Relaxed surfaces of RbTlCu2Ge2S6 (P4cc)

Miller indices refer to the conventional cell with roughly a = 8.3 Å, c = 18.1 Å. A slab's termination, or an adsorbate's site, needn't be the most stable one. Unless it was free, the lattice is the bulk crystal's, which may come from another functional.

A (100) slab (16 Cu, 16 Ge, 8 Rb, 48 S and 8 Tl atoms), relaxed in r2SCAN with the first 36 atoms held:
96
Lattice="8.1301 0 0 0 18.0289 0 0 0 30.7217" pbc="T T F"
S 1.169 0.098 12.176
S 6.961 9.112 12.176
Tl 4.065 1.25 13.359
Ge 0 1.661 13.359
Tl 4.065 4.989 13.359
Ge 0 7.546 13.359
Tl 4.065 10.265 13.359
Ge 0 10.675 13.359
Tl 4.065 14.003 13.359
Ge 0 16.56 13.359
S 6.961 0.098 14.542
S 1.169 9.112 14.542
S 1.344 2.9 14.604
Cu 0.033 4.614 14.642
S 6.823 6.304 14.639
S 6.786 11.915 14.604
Cu 8.097 13.628 14.642
S 1.307 15.319 14.639
S 5.31 2.9 16.08
S 2.785 6.304 16.117
S 2.82 11.915 16.08
S 5.345 15.319 16.117
S 2.882 0.098 16.255
S 5.248 9.112 16.255
Ge 4.065 1.661 17.424
Rb 0 1.906 17.424
Cu 5.348 4.614 17.391
Rb 0 7.38 17.424
Ge 4.065 7.546 17.424
Ge 4.065 10.675 17.424
Rb 0 10.92 17.424
Cu 2.782 13.628 17.391
Rb 0 16.394 17.424
Ge 4.065 16.56 17.424
Cu 2.782 4.614 17.457
Cu 5.348 13.628 17.457
S 5.386 2.94 8.11
S 2.785 6.299 8.122
S 2.745 11.954 8.11
S 5.345 15.313 8.122
S 2.966 0.124 8.223
S 5.164 9.138 8.223
Rb 8.037 7.282 9.203
Rb 0.093 16.297 9.203
Rb 0.128 1.994 9.253
Rb 8.002 11.008 9.253
Ge 4.159 1.677 9.401
Ge 4.006 7.566 9.418
Ge 3.971 10.691 9.401
Ge 4.125 16.581 9.418
Cu 5.364 4.588 9.504
Cu 2.818 4.666 9.53
Cu 2.766 13.602 9.504
Cu 5.312 13.68 9.53
S 5.344 0.106 10.556
S 2.786 9.12 10.556
S 2.861 2.887 10.743
S 5.339 6.363 10.726
S 5.27 11.902 10.743
S 2.791 15.377 10.726
S 1.283 6.315 12.039
S 6.847 15.33 12.039
S 6.802 2.891 12.082
Cu 8.088 4.618 12.064
S 1.328 11.905 12.082
Cu 0.042 13.633 12.064
S 5.207 0.094 18.628
S 2.923 9.108 18.628
S 5.4 6.318 18.701
S 2.73 15.332 18.701
S 2.812 2.9 18.761
S 5.318 11.915 18.761
S 1.372 6.128 20.114
S 6.758 15.142 20.114
S 6.617 2.908 20.191
Cu 8.061 4.52 20.219
S 1.513 11.922 20.191
Cu 0.069 13.534 20.219
S 0.923 0.081 20.285
S 7.207 9.095 20.285
Tl 4.494 5.076 21.287
Tl 3.636 14.09 21.287
Tl 3.573 1.336 21.419
Ge 0.23 7.473 21.448
Tl 4.558 10.35 21.419
Ge 7.9 16.488 21.448
Ge 7.81 1.568 21.516
Ge 0.321 10.582 21.516
S 1.573 8.975 22.491
S 6.557 17.99 22.491
Cu 8.089 4.552 22.783
S 7.003 6.404 22.801
Cu 0.041 13.566 22.783
S 1.127 15.419 22.801
S 0.985 2.667 22.881
S 7.145 11.682 22.881

A (210) slab (24 Cu, 24 Ge, 12 Rb, 72 S and 12 Tl atoms), relaxed in r2SCAN with the first 58 atoms held:
144
Lattice="18.0289 0 0 0 18.1795 0 0 0 28.6256" pbc="T T F"
S 0.098 3.393 12.121
S 6.304 3.559 12.146
S 11.915 3.577 12.099
Cu 4.614 2.362 12.748
Cu 13.628 2.421 12.718
S 15.319 5.542 12.807
S 2.9 5.557 12.759
Cu 13.628 8.404 12.8
S 9.112 5.691 12.887
Cu 4.614 8.434 12.86
S 9.112 1.301 13.167
S 2.9 1.173 13.301
S 15.319 1.222 13.315
Ge 1.661 7.272 13.404
Ge 7.546 7.272 13.404
Ge 10.675 7.272 13.404
Ge 16.56 7.272 13.404
Tl 1.25 16.362 13.404
Tl 4.989 16.362 13.404
Tl 10.265 16.362 13.404
Tl 14.003 16.362 13.404
S 15.319 13.322 13.492
S 2.9 13.371 13.507
S 9.112 13.242 13.641
Cu 4.614 6.11 13.948
S 9.112 8.853 13.921
Cu 13.628 6.139 14.007
S 2.9 8.986 14.049
S 15.319 9.001 14
Cu 13.628 12.122 14.089
Cu 4.614 12.182 14.06
S 6.304 10.984 14.661
S 11.915 10.967 14.709
S 0.098 11.151 14.686
S 0.098 6.736 14.979
S 6.304 6.711 15.145
Rb 1.906 3.636 15.222
Rb 7.38 3.636 15.222
Rb 10.92 3.636 15.222
Rb 16.394 3.636 15.222
S 11.915 6.759 15.163
Ge 1.661 12.726 15.222
Ge 7.546 12.726 15.222
Ge 10.675 12.726 15.222
Ge 16.56 12.726 15.222
S 11.915 0.513 15.281
S 6.304 0.56 15.298
S 0.098 0.535 15.465
S 11.915 14.484 15.735
S 0.098 14.301 15.757
S 6.304 14.467 15.782
Cu 13.628 1.132 16.436
Cu 4.614 13.269 16.384
Cu 13.628 13.329 16.354
S 2.9 16.465 16.395
S 15.319 16.45 16.443
Cu 4.614 1.162 16.496
S 9.112 16.598 16.523
S 6.291 15.415 7.84
S 11.973 15.553 7.852
Rb 7.32 0.234 8.007
Rb 2.082 17.987 8.047
Rb 16.213 17.967 7.955
Rb 11.213 0.485 8.065
S 0.142 15.147 8.19
S 9.169 13.246 8.862
S 2.894 12.813 9.1
S 15.365 12.874 9.065
Cu 4.682 15.799 9.231
Cu 13.6 15.9 9.237
Ge 7.586 14.755 9.504
Ge 10.692 14.819 9.494
S 15.378 2.312 9.757
S 2.811 2.449 9.802
Ge 1.691 14.507 9.779
Ge 16.589 14.543 9.769
S 9.132 2.373 9.987
S 9.112 16.353 10.082
Tl 1.097 5.28 10.156
Cu 4.621 13.454 10.212
Cu 13.657 13.539 10.189
Cu 4.549 1.329 10.437
Tl 4.964 5.49 10.428
S 2.941 16.219 10.437
S 15.374 16.281 10.41
Cu 13.701 1.171 10.514
S 6.274 0.147 10.946
S 0.103 0.237 10.992
S 11.922 0.071 11.058
S 6.396 14.088 11.237
S 11.89 14.167 11.23
S 0.111 13.968 11.322
Ge 1.651 1.779 11.598
Ge 7.59 1.817 11.574
Ge 10.707 1.84 11.631
Ge 16.526 1.776 11.558
S 6.309 7.883 11.637
Rb 1.952 10.944 11.647
Rb 16.23 10.915 11.576
Rb 7.352 11.026 11.621
Rb 11.058 11.025 11.601
S 11.88 7.861 11.657
S 0.129 7.795 11.772
Tl 13.943 9.085 16.796
S 9.114 12.16 16.76
S 15.253 6.172 16.902
S 2.877 6.354 16.915
Tl 1.342 9.322 16.945
S 2.888 12.097 16.919
S 15.316 12.096 16.908
Ge 10.65 18.141 17.022
Ge 1.69 0.018 17.072
Tl 5.01 8.777 17.125
Tl 10.12 8.905 17.087
Ge 7.504 18.097 17.061
Ge 16.614 18.127 17.063
S 9.145 5.923 17.183
S 9.092 1.588 17.483
S 15.366 1.762 17.542
Cu 4.67 16.948 17.51
S 2.894 1.76 17.635
Cu 13.576 17.017 17.578
Cu 13.612 4.991 17.663
Cu 4.531 5.178 17.656
S 6.161 3.889 18.227
S 11.959 3.759 18.331
S 0.155 4.251 18.29
S 0.115 17.686 18.621
Ge 16.576 5.789 18.665
Ge 7.522 5.497 18.779
Ge 1.624 5.938 18.758
S 6.328 17.518 18.758
S 11.892 17.686 18.764
Ge 10.636 5.481 18.857
S 17.993 7.495 19.052
S 11.735 7.302 19.387
S 6.597 7.412 19.353
Cu 4.682 6.562 19.829
Cu 13.586 6.331 19.859
Tl 10.156 1.759 20.241
Tl 14.238 2.49 20.176
S 9.069 4.827 20.329
S 15.376 5.315 20.451
S 2.842 5.726 20.52
